Relaxed surfaces of CuCo3Ni4 (R-3m)

Miller indices refer to the conventional cell with roughly a = 2.5 Å, c = 48.8 Å. A slab's termination, or an adsorbate's site, needn't be the most stable one. Unless it was free, the lattice is the bulk crystal's, which may come from another functional.

A (0001) slab (3 Co, 1 Cu and 4 Ni atoms, net moment 8.3 μB), relaxed in r2SCAN with the first 4 atoms held:
8
Lattice="2.468 0 0 -1.234 2.1374 0 0 0 28.3024" pbc="T T F"
Ni 0 1.425 11.142
Co 0 0 13.158
Co 1.234 0.712 15.182
Co 0 1.425 17.206
Cu 0 0 7.088
Ni 1.234 0.712 9.133
Ni 0 0 19.22
Ni 1.234 0.712 21.217

A (01-18) slab (18 Co, 6 Cu and 24 Ni atoms, net moment 50.1 μB), relaxed in r2SCAN:
48
Lattice="2.468 0 0 0 17.1956 0 0 0 24.2446" pbc="T T F"
Cu 1.234 13.655 7.011
Ni 1.234 0.755 7.127
Co 0 2.903 7.143
Co 1.234 5.057 7.134
Co 0 7.212 7.148
Ni 1.234 9.338 7.132
Ni 0 11.45 7.114
Ni 0 15.831 7.12
Ni 0 0.078 9.111
Co 1.234 2.214 9.084
Co 0 4.339 9.079
Co 1.234 6.482 9.075
Ni 0 8.624 9.112
Ni 1.234 10.773 9.095
Cu 0 12.967 9.068
Ni 1.234 15.132 9.097
Co 0 1.492 11.125
Co 1.234 3.647 11.122
Co 0 5.786 11.127
Ni 1.234 7.93 11.114
Ni 0 10.059 11.119
Cu 1.234 12.241 11.104
Ni 0 14.422 11.109
Ni 1.234 16.553 11.111
Co 1.234 0.783 13.118
Co 0 2.922 13.123
Co 1.234 5.077 13.119
Ni 0 7.212 13.134
Ni 1.234 9.343 13.135
Cu 0 11.523 13.14
Ni 1.234 13.706 13.125
Ni 0 15.834 13.131
Ni 1.234 6.491 15.134
Ni 0 8.632 15.148
Ni 0 12.992 15.15
Ni 1.234 15.141 15.133
Co 0 0.087 15.17
Co 1.234 2.23 15.166
Co 0 4.355 15.16
Cu 1.234 10.797 15.177
Co 0 1.512 17.111
Co 1.234 3.666 17.102
Ni 0 5.814 17.117
Ni 1.234 7.934 17.125
Ni 1.234 12.315 17.131
Ni 0 14.426 17.113
Co 1.234 16.553 17.097
Cu 0 10.109 17.234

A (01-15) slab (30 Co, 10 Cu and 40 Ni atoms, net moment 83.4 μB), relaxed in r2SCAN:
80
Lattice="2.468 0 0 0 33.22 0 0 0 24.5781" pbc="T T F"
Cu 0 33.137 7.148
Ni 0 14.285 7.393
Ni 1.234 31.007 7.454
Ni 1.234 12.243 7.645
Ni 0 28.941 7.71
Co 0 10.167 7.925
Co 1.234 26.848 7.962
Co 1.234 8.047 8.167
Co 0 24.722 8.18
Co 0 5.927 8.43
Co 1.234 22.592 8.421
Ni 0 20.464 8.633
Ni 1.234 3.813 8.667
Ni 0 1.727 8.884
Ni 1.234 18.366 8.852
Cu 0 16.198 8.958
Cu 1.234 32.786 9.212
Ni 1.234 13.995 9.394
Ni 0 30.601 9.506
Ni 0 11.845 9.703
Ni 1.234 28.481 9.763
Co 1.234 9.715 9.926
Co 0 26.355 9.962
Co 0 7.592 10.188
Co 1.234 24.232 10.194
Co 1.234 5.483 10.449
Co 0 22.121 10.431
Ni 0 3.367 10.73
Ni 1.234 20 10.679
Ni 0 17.863 10.889
Ni 1.234 1.256 10.984
Cu 1.234 15.704 11.135
Cu 0 32.299 11.319
Ni 0 13.524 11.495
Ni 1.234 30.139 11.603
Ni 1.234 11.407 11.775
Ni 0 28.032 11.837
Co 0 9.287 12.032
Co 1.234 25.903 12.059
Co 1.234 7.159 12.289
Co 0 23.769 12.289
Co 0 5.031 12.546
Co 1.234 21.635 12.519
Ni 0 19.506 12.741
Ni 1.234 2.911 12.803
Ni 1.234 17.399 12.975
Ni 0 0.794 13.083
Cu 0 15.239 13.259
Cu 1.234 31.834 13.444
Ni 1.234 13.062 13.594
Ni 0 29.675 13.69
Ni 0 10.951 13.848
Ni 1.234 27.538 13.899
Co 1.234 8.835 14.129
Co 0 25.417 14.147
Co 0 6.726 14.39
Co 1.234 23.306 14.384
Co 0 21.183 14.616
Co 1.234 4.603 14.653
Ni 1.234 19.057 14.815
Ni 0 2.473 14.875
Ni 0 16.937 15.072
Ni 1.234 0.323 15.184
Cu 1.234 14.752 15.366
Cu 0 31.34 15.62
Ni 0 12.591 15.694
Ni 1.234 29.172 15.726
Ni 1.234 10.505 15.911
Ni 0 27.074 15.945
Co 0 8.391 16.148
Co 1.234 24.946 16.157
Co 1.234 6.271 16.411
Co 0 22.816 16.398
Co 1.234 20.69 16.616
Co 0 4.151 16.653
Ni 1.234 2.075 16.933
Ni 0 18.597 16.868
Ni 1.234 16.531 17.124
Ni 0 0.033 17.185
Cu 0 14.401 17.431

A (0 1 -1 11) slab (36 Co, 12 Cu and 48 Ni atoms, net moment 100.8 μB), relaxed in r2SCAN:
96
Lattice="2.468 0 0 0 36.0344 0 0 0 25.6874" pbc="T T F"
Cu 0 0.153 7.062
Ni 1.234 2.252 7.346
Ni 0 20.196 7.441
Ni 0 4.325 7.601
Ni 1.234 22.279 7.623
Co 1.234 6.445 7.866
Co 0 24.399 7.854
Co 0 8.57 8.102
Co 1.234 26.531 8.075
Co 0 28.665 8.318
Co 1.234 10.698 8.361
Ni 1.234 30.774 8.535
Ni 0 12.801 8.584
Ni 1.234 14.89 8.799
Ni 0 32.863 8.75
Cu 0 17.085 8.903
Cu 1.234 35.045 8.866
Ni 0 1.232 9.23
Ni 1.234 19.208 9.247
Ni 1.234 3.39 9.488
Ni 0 21.366 9.531
Co 0 5.522 9.714
Co 1.234 23.505 9.718
Co 0 25.617 9.935
Co 1.234 7.636 9.956
Co 0 9.763 10.196
Co 1.234 27.748 10.16
Ni 0 29.869 10.428
Ni 1.234 11.883 10.478
Ni 0 14.015 10.701
Ni 1.234 32.002 10.654
Cu 1.234 16.195 10.898
Cu 0 34.182 10.867
Ni 1.234 0.295 11.128
Ni 0 18.33 11.172
Ni 0 2.418 11.372
Ni 1.234 20.436 11.427
Co 1.234 4.548 11.649
Co 0 22.559 11.663
Co 0 6.696 11.895
Co 1.234 24.705 11.89
Co 1.234 8.828 12.149
Co 0 26.83 12.12
Ni 1.234 28.964 12.344
Ni 0 10.958 12.387
Ni 1.234 13.076 12.634
Ni 0 31.075 12.588
Cu 1.234 33.232 12.826
Cu 0 15.242 12.861
Ni 1.234 17.399 13.099
Ni 0 35.398 13.053
Ni 1.234 1.481 13.301
Ni 0 19.51 13.344
Co 0 3.612 13.538
Co 1.234 21.643 13.567
Co 1.234 5.743 13.792
Co 0 23.768 13.797
Co 0 7.892 14.038
Co 1.234 25.914 14.024
Ni 1.234 10.021 14.316
Ni 0 28.037 14.261
Ni 1.234 30.143 14.516
Ni 0 12.144 14.56
Cu 1.234 14.292 14.821
Cu 0 32.278 14.789
Ni 0 16.471 15.033
Ni 1.234 34.459 14.986
Ni 0 0.556 15.209
Ni 1.234 18.604 15.26
Co 1.234 2.676 15.491
Co 0 20.726 15.528
Co 0 4.803 15.731
Co 1.234 22.857 15.753
Co 1.234 6.917 15.973
Co 0 24.969 15.97
Ni 0 9.049 16.199
Ni 1.234 27.108 16.156
Ni 0 29.266 16.44
Ni 1.234 11.207 16.457
Cu 0 13.429 16.821
Cu 1.234 31.388 16.785
Ni 1.234 15.611 16.937
Ni 0 33.583 16.888
Ni 1.234 35.673 17.103
Ni 0 17.699 17.153
Co 0 1.741 17.326
Co 1.234 19.809 17.369
Co 1.234 3.869 17.586
Co 0 21.942 17.612
Co 0 5.994 17.821
Co 1.234 24.075 17.834
Ni 1.234 8.114 18.086
Ni 0 26.195 18.065
Ni 1.234 28.277 18.247
Ni 0 10.187 18.341
Cu 1.234 12.286 18.626
